Relaxed structures from a DFT study of these cases:
- Ru in place of one Ir atom in the top plane of the Ir(111) surface
- Ru in place of one Ir atom 2.2 Å below the Ir(111) surface
- Ru in place of one Ir atom 4.4 Å below the Ir(111) surface

They can include metastable forms, forms that only their symmetry keeps from distorting, and reference structures, such as a clean host or a free molecule. Many lattices were held, and may come from another functional. Learned potentials proposed many of the starting structures, and made any amorphous part.

A slab (53 Ir and 1 Ru atoms), relaxed in rev-vdW-DF2 with the first 18 atoms held:
54
Lattice="8.1915 0 0 -4.0958 7.0941 0 0 0 24.6" pbc="T T F"
Ir 1.365 0.788 5.5
Ir 4.096 0.788 5.5
Ir 6.826 0.788 5.5
Ir 0 3.153 5.5
Ir 2.731 3.153 5.5
Ir 5.461 3.153 5.5
Ir -1.365 5.518 5.5
Ir 1.365 5.518 5.5
Ir 4.096 5.518 5.5
Ir 0 0 7.73
Ir 2.731 0 7.73
Ir 5.461 0 7.73
Ir -1.365 2.365 7.73
Ir 1.365 2.365 7.73
Ir 4.096 2.365 7.73
Ir -2.73 4.729 7.73
Ir 0 4.729 7.73
Ir 2.73 4.729 7.73
Ir 0.001 1.576 9.941
Ir 2.731 1.576 9.943
Ir 5.46 1.576 9.941
Ir -1.365 3.941 9.932
Ir 1.366 3.941 9.941
Ir 4.095 3.941 9.941
Ir -2.731 6.306 9.941
Ir 0 6.306 9.941
Ir 2.731 6.306 9.939
Ir 1.366 0.788 12.174
Ir 4.095 0.788 12.174
Ir 6.826 0.789 12.174
Ir -0.002 3.154 12.164
Ir 2.731 3.153 12.174
Ir 5.463 3.154 12.164
Ir -1.365 5.516 12.164
Ir 1.365 5.518 12.174
Ir 4.096 5.518 12.174
Ir -0.001 0 14.391
Ir 2.73 0.007 14.406
Ir 5.461 0 14.391
Ir -1.366 2.368 14.384
Ir 1.371 2.362 14.406
Ir 4.09 2.362 14.406
Ir -2.728 4.728 14.384
Ir -0.003 4.728 14.384
Ir 2.73 4.73 14.391
Ru 2.731 1.576 16.541
Ir 0.009 1.575 16.569
Ir 5.453 1.575 16.57
Ir -1.365 3.941 16.572
Ir 1.371 3.935 16.569
Ir 4.09 3.935 16.57
Ir -2.727 6.314 16.569
Ir -0.002 6.314 16.57
Ir 2.73 6.306 16.577

A slab (53 Ir and 1 Ru atoms), relaxed in rev-vdW-DF2 with the first 18 atoms held:
54
Lattice="8.1915 0 0 -4.0958 7.0941 0 0 0 24.6" pbc="T T F"
Ir 1.365 0.788 5.5
Ir 4.096 0.788 5.5
Ir 6.826 0.788 5.5
Ir 0 3.153 5.5
Ir 2.731 3.153 5.5
Ir 5.461 3.153 5.5
Ir -1.365 5.518 5.5
Ir 1.365 5.518 5.5
Ir 4.096 5.518 5.5
Ir 0 0 7.73
Ir 2.731 0 7.73
Ir 5.461 0 7.73
Ir -1.365 2.365 7.73
Ir 1.365 2.365 7.73
Ir 4.096 2.365 7.73
Ir -2.73 4.729 7.73
Ir 0 4.729 7.73
Ir 2.73 4.729 7.73
Ir 0.002 1.578 9.937
Ir 2.727 1.578 9.937
Ir 5.461 1.575 9.939
Ir -1.365 3.941 9.94
Ir 1.365 3.938 9.937
Ir 4.096 3.941 9.94
Ir -2.73 6.306 9.94
Ir 0.001 6.306 9.939
Ir 2.73 6.306 9.939
Ir 1.364 0.789 12.173
Ir 4.102 0.784 12.175
Ir 6.819 0.784 12.175
Ir 0 3.153 12.173
Ir 2.729 3.153 12.173
Ir 5.46 3.152 12.171
Ir -1.365 5.518 12.171
Ir 1.364 5.526 12.175
Ir 4.094 5.518 12.171
Ir 2.747 0 14.386
Ru 5.46 0 14.397
Ir 8.173 0.001 14.386
Ir 4.103 2.349 14.386
Ir 6.817 2.35 14.386
Ir 1.364 2.365 14.386
Ir 0.008 4.745 14.386
Ir 2.72 4.745 14.386
Ir 5.46 4.729 14.382
Ir 0.001 1.579 16.565
Ir 2.726 1.578 16.565
Ir 5.46 1.563 16.556
Ir -1.372 3.944 16.558
Ir 1.364 3.939 16.565
Ir 4.098 3.944 16.558
Ir -2.732 6.301 16.558
Ir 0.011 6.314 16.556
Ir 2.717 6.313 16.556

A slab (53 Ir and 1 Ru atoms), relaxed in rev-vdW-DF2 with the first 18 atoms held:
54
Lattice="8.1915 0 0 -4.0958 7.0941 0 0 0 24.6" pbc="T T F"
Ir 1.365 0.788 5.5
Ir 4.096 0.788 5.5
Ir 6.826 0.788 5.5
Ir 0 3.153 5.5
Ir 2.731 3.153 5.5
Ir 5.461 3.153 5.5
Ir -1.365 5.518 5.5
Ir 1.365 5.518 5.5
Ir 4.096 5.518 5.5
Ir 0 0 7.73
Ir 2.731 0 7.73
Ir 5.461 0 7.73
Ir -1.365 2.365 7.73
Ir 1.365 2.365 7.73
Ir 4.096 2.365 7.73
Ir -2.73 4.729 7.73
Ir 0 4.729 7.73
Ir 2.73 4.729 7.73
Ir -0.001 1.576 9.942
Ir 2.731 1.577 9.94
Ir 5.462 1.576 9.942
Ir -1.366 3.947 9.947
Ir 1.365 3.941 9.94
Ir 4.095 3.941 9.94
Ir -2.726 6.303 9.947
Ir -0.005 6.303 9.947
Ir 2.73 6.307 9.942
Ir 1.373 0.773 12.167
Ir 4.086 0.773 12.168
Ir 6.825 0.789 12.169
Ir -0.011 3.169 12.167
Ir 2.73 3.153 12.168
Ir 5.469 3.168 12.168
Ru -1.367 5.518 12.169
Ir 1.346 5.519 12.167
Ir 4.113 5.519 12.167
Ir -0.001 0 14.384
Ir 5.458 0 14.383
Ir 1.363 2.365 14.381
Ir 4.094 2.365 14.381
Ir 6.824 2.366 14.384
Ir -2.727 4.733 14.375
Ir -0.008 4.733 14.374
Ir 2.728 4.73 14.381
Ir -1.367 7.088 14.375
Ir -0.001 1.578 16.564
Ir 2.728 1.579 16.565
Ir 5.456 1.578 16.563
Ir -1.368 3.944 16.564
Ir 1.363 3.942 16.565
Ir 4.093 3.941 16.565
Ir -2.733 6.306 16.565
Ir -0.004 6.305 16.565
Ir 2.728 6.305 16.563
